Relaxed crystal structures

Mo2O3 (Pbcn), relaxed in r2SCAN+U:
{"group": "Pbcn", "cell": {"a": 7.63, "b": 5.427, "c": 5.61}, "sites": [["Mo", "8d", 0.1057, 0.75, 0.0343], ["O", "8d", 0.8477, 0.6067, 0.1099], ["O", "4c", 0, 0.0506, 0.25]]}

Mo2O3 (Pbcn), relaxed in r2SCANh:
{"group": "Pbcn", "cell": {"a": 7.764, "b": 5.196, "c": 5.256}, "sites": [["Mo", "8d", 0.0807, 0.7152, 0.037], ["O", "8d", 0.8204, 0.6338, 0.0947], ["O", "4c", 0, 0.0487, 0.25]]}

Mo2O3 (Pbca), relaxed in r2SCAN+U:
{"group": "Pbca", "cell": {"a": 15.425, "b": 5.371, "c": 5.713}, "sites": [["Mo", "8c", 0.9239, 0.4998, 0.8325], ["Mo", "8c", 0.8229, 0.5012, 0.2542], ["O", "8c", 0.9489, 0.3465, 0.1705], ["O", "8c", 0.7958, 0.3557, 0.8981], ["O", "8c", 0.876, 0.806, 0.0417]]}
